Relaxed crystal structures

CeIn7(BO3)8 (R-3), relaxed in r2SCAN:
{"group": "R-3", "cell": {"a": 9.742, "c": 15.856}, "sites": [["Ce", "3a", 0, 0, 0], ["In", "3b", 0, 0, 0.5], ["In", "9e", 0.5, 0, 0], ["In", "9d", 0.5, 0, 0.5], ["B", "6c", 0, 0, 0.2526], ["B", "18f", 0.0062, 0.5049, 0.2464], ["O", "18f", 0.859, 0.0018, 0.2524], ["O", "18f", 0.8664, 0.5057, 0.239], ["O", "18f", -0.0023, 0.3596, 0.2534], ["O", "18f", 0.1473, 0.6457, 0.2492]]}

MgIn6Ti(BO3)8 (R-3), relaxed in r2SCAN:
{"group": "R-3", "cell": {"a": 9.596, "c": 15.325}, "sites": [["Ti", "3a", 0, 0, 0], ["Mg", "3b", 0, 0, 0.5], ["In", "9e", 0.5, 0, 0], ["In", "9d", 0.5, 0, 0.5], ["B", "6c", 0, 0, 0.2484], ["B", "18f", 0.9988, 0.4977, 0.2523], ["O", "18f", 0.8567, -0.0009, 0.2478], ["O", "18f", 0.8476, 0.4883, 0.2575], ["O", "18f", -0.0011, 0.3545, 0.249], ["O", "18f", 0.1386, 0.6397, 0.2501]]}

NiIn6Hf(BO3)8 (R-3), relaxed in r2SCAN:
{"group": "R-3", "cell": {"a": 9.628, "c": 15.401}, "sites": [["Hf", "3a", 0, 0, 0], ["Ni", "3b", 0, 0, 0.5], ["In", "9e", 0.5, 0, 0], ["In", "9d", 0.5, 0, 0.5], ["B", "6c", 0, 0, 0.2499], ["B", "18f", 0.0049, 0.5015, 0.2494], ["O", "18f", 0.8576, 0.0005, 0.249], ["O", "18f", 0.8553, 0.4948, 0.2531], ["O", "18f", 0.9996, 0.356, 0.2492], ["O", "18f", 0.1442, 0.6429, 0.2487]]}

CeIn5(BO3)6 (P-3), relaxed in r2SCAN:
{"group": "P-3", "cell": {"a": 4.883, "c": 15.943}, "sites": [["Ce", "1a", 0, 0, 0], ["In", "1b", 0, 0, 0.5], ["In", "2d", "1/3", "2/3", 0.6605], ["In", "2d", "1/3", "2/3", 0.1796], ["B", "2c", 0, 0, 0.2591], ["B", "2d", "1/3", "2/3", 0.901], ["B", "2d", "1/3", "2/3", 0.4198], ["O", "6g", 0.2835, 0.0025, 0.259], ["O", "6g", 0.6007, 0.6412, 0.904], ["O", "6g", 0.0509, 0.6668, 0.4197]]}

CeSc2In9(BO3)12 (P-3), relaxed in r2SCAN:
{"group": "P-3", "cell": {"a": 4.852, "c": 31.319}, "sites": [["Ce", "1a", 0, 0, 0], ["Sc", "2d", "1/3", "2/3", 0.0899], ["In", "2d", "1/3", "2/3", 0.8294], ["In", "2c", 0, 0, 0.253], ["In", "2d", "1/3", "2/3", 0.3353], ["In", "2d", "1/3", "2/3", 0.5823], ["In", "1b", 0, 0, 0.5], ["B", "2d", "1/3", "2/3", 0.9504], ["B", "2c", 0, 0, 0.13], ["B", "2d", "1/3", "2/3", 0.2118], ["B", "2d", "1/3", "2/3", 0.7058], ["B", "2c", 0, 0, 0.3765], ["B", "2d", "1/3", "2/3", 0.4588], ["O", "6g", 0.5948, 0.6285, 0.9517], ["O", "6g", 0.2815, 0.9948, 0.1297], ["O", "6g", 0.0493, 0.6663, 0.2118], ["O", "6g", 0.9505, 0.3333, 0.2942], ["O", "6g", 0.7161, 0, 0.3765], ["O", "6g", 0.6172, 0.6667, 0.4588]]}

CeSc2In9(BO3)12 (P312), relaxed in r2SCAN:
{"group": "P312", "cell": {"a": 4.847, "c": 31.426}, "sites": [["Ce", "1a", 0, 0, 0], ["Sc", "2h", "1/3", "2/3", 0.0899], ["In", "2i", "2/3", "1/3", 0.1705], ["In", "2g", 0, 0, 0.2527], ["In", "2h", "1/3", "2/3", 0.3348], ["In", "2i", "2/3", "1/3", 0.4171], ["In", "1b", 0, 0, 0.5], ["B", "2i", "2/3", "1/3", 0.0502], ["B", "2g", 0, 0, 0.13], ["B", "2h", "1/3", "2/3", 0.2116], ["B", "2i", "2/3", "1/3", 0.2938], ["B", "2g", 0, 0, 0.3759], ["B", "2h", "1/3", "2/3", 0.4571], ["O", "6l", 0.4035, 0.3687, 0.0486], ["O", "6l", 0.2816, 0.9945, 0.1296], ["O", "6l", 0.049, 0.6663, 0.2116], ["O", "6l", 0.9507, 0.3333, 0.2938], ["O", "6l", 0.7159, 0, 0.3759], ["O", "6l", 0.6188, 0.6688, 0.4578]]}

CeSc2In9(BO3)12 (P3), relaxed in r2SCAN:
{"group": "P3", "cell": {"a": 4.85, "c": 31.356}, "sites": [["Ce", "1a", 0, 0, -0.0002], ["Sc", "1b", "1/3", "2/3", 0.0895], ["Sc", "1c", "2/3", "1/3", 0.1687], ["In", "1a", 0, 0, 0.2496], ["In", "1b", "1/3", "2/3", 0.332], ["In", "1c", "2/3", "1/3", 0.4143], ["In", "1a", 0, 0, 0.4965], ["In", "1b", "1/3", "2/3", 0.5788], ["In", "1c", "2/3", "1/3", 0.6611], ["In", "1a", 0, 0, 0.7434], ["In", "1b", "1/3", "2/3", 0.8256], ["In", "1c", "2/3", "1/3", 0.9076], ["B", "1c", "2/3", "1/3", 0.0491], ["B", "1a", 0, 0, 0.129], ["B", "1b", "1/3", "2/3", 0.2093], ["B", "1c", "2/3", "1/3", 0.2909], ["B", "1a", 0, 0, 0.3732], ["B", "1b", "1/3", "2/3", 0.4555], ["B", "1c", "2/3", "1/3", 0.5377], ["B", "1a", 0, 0, 0.62], ["B", "1b", "1/3", "2/3", 0.7023], ["B", "1c", "2/3", "1/3", 0.7846], ["B", "1a", 0, 0, 0.8669], ["B", "1b", "1/3", "2/3", 0.9489], ["O", "3d", 0.4078, 0.3757, 0.0477], ["O", "3d", 0.2872, 0.0049, 0.1288], ["O", "3d", 0.044, 0.6569, 0.2091], ["O", "3d", 0.9502, 0.3323, 0.291], ["O", "3d", 0.7159, -0.0003, 0.3732], ["O", "3d", 0.6172, 0.6664, 0.4555], ["O", "3d", 0.3826, 0.3331, 0.5378], ["O", "3d", 0.2839, -0.0002, 0.62], ["O", "3d", 0.0493, 0.6665, 0.7023], ["O", "3d", 0.9504, 0.333, 0.7846], ["O", "3d", 0.715, -0.0025, 0.867], ["O", "3d", 0.6043, 0.6446, 0.9503]]}
